Relaxed structures: Si0.40625Ge0.59375/Si0.8125Ge0.1875 on Si0.75Ge0.25(001)

Each layer is strained to the substrate's lattice, and an alloy is one quasirandom cell.

A superlattice of the two layers (Ge38Si58), relaxed in r2SCAN:
96
Lattice="7.7584 0 0 0 7.7584 0 0 0 33.1717" pbc="T T T"
Ge 0.005 3.884 0.675
Si 3.872 3.878 0.66
Si 0.018 7.752 0.694
Si 3.862 7.757 0.68
Si 1.944 7.75 2.04
Ge 5.815 0.019 2.073
Ge 1.971 3.888 2.082
Ge 5.785 3.858 2.089
Ge 1.943 1.9 3.464
Si 5.814 1.934 3.487
Ge 5.788 5.822 3.521
Ge 1.971 5.859 3.489
Ge 3.903 1.926 4.89
Ge 7.734 1.929 4.891
Ge 0.013 5.827 4.919
Si 3.867 5.831 4.917
Ge 0.028 3.872 6.343
Ge 3.852 3.9 6.304
Ge 3.883 7.736 6.334
Ge 7.755 0.004 6.373
Si 1.957 0.025 7.735
Si 1.954 3.853 7.74
Ge 5.807 3.909 7.748
Si 5.801 7.731 7.742
Si 1.976 1.935 9.099
Ge 5.785 1.905 9.128
Ge 1.971 5.822 9.103
Si 5.788 5.853 9.133
Ge 0.036 1.905 10.498
Si 3.847 1.932 10.519
Si 3.899 5.828 10.524
Ge 7.737 5.856 10.504
Si 3.886 3.877 11.849
Si 0.028 0.001 11.927
Si 3.853 0.004 11.878
Ge 7.752 3.88 11.9
Ge 5.807 0.028 13.273
Ge 1.981 3.889 13.271
Ge 5.777 3.851 13.306
Si 1.954 7.751 13.266
Ge 1.951 1.917 14.673
Si 5.806 1.928 14.704
Ge 1.98 5.846 14.697
Ge 5.78 5.83 14.719
Ge 3.899 1.93 16.121
Ge 7.737 1.937 16.101
Ge 0.009 5.824 16.117
Si 3.871 5.831 16.138
Si 0.024 0.002 17.505
Si 3.896 3.904 17.482
Si 7.742 3.88 17.496
Si 3.853 7.737 17.501
Si 5.814 3.906 18.842
Si 1.942 0.002 18.875
Ge 1.944 3.877 18.869
Ge 5.816 7.731 18.855
Si 1.943 1.917 20.25
Ge 5.815 1.968 20.246
Si 1.94 5.841 20.244
Si 5.819 5.792 20.241
Si 0.024 1.94 21.608
Si 3.855 1.94 21.62
Si 3.882 5.818 21.59
Si 7.755 5.817 21.582
Si 0.004 3.886 22.937
Si 7.754 7.751 22.935
Si 3.876 3.887 22.953
Si 3.884 7.75 22.952
Si 1.931 3.907 24.28
Si 5.828 3.88 24.297
Si 1.931 7.73 24.281
Si 5.828 7.758 24.297
Ge 1.913 1.944 25.644
Si 5.845 1.936 25.644
Si 1.914 5.814 25.643
Si 5.844 5.822 25.643
Ge 3.906 1.942 27.043
Si 7.733 1.941 27.041
Si 0.002 5.818 27.013
Ge 3.876 5.817 27.014
Si 3.904 3.888 28.419
Si 7.733 3.888 28.375
Si 3.854 7.75 28.409
Si 0.023 7.751 28.37
Ge 5.824 7.726 29.743
Ge 1.93 3.88 29.768
Si 5.827 3.909 29.761
Si 1.932 7.755 29.761
Si 1.934 1.911 31.135
Ge 5.824 1.955 31.143
Si 1.936 5.845 31.141
Si 5.822 5.804 31.149
Si 0.028 1.911 32.504
Si 3.85 1.933 32.503
Si 0 5.846 32.484
Si 3.878 5.823 32.491
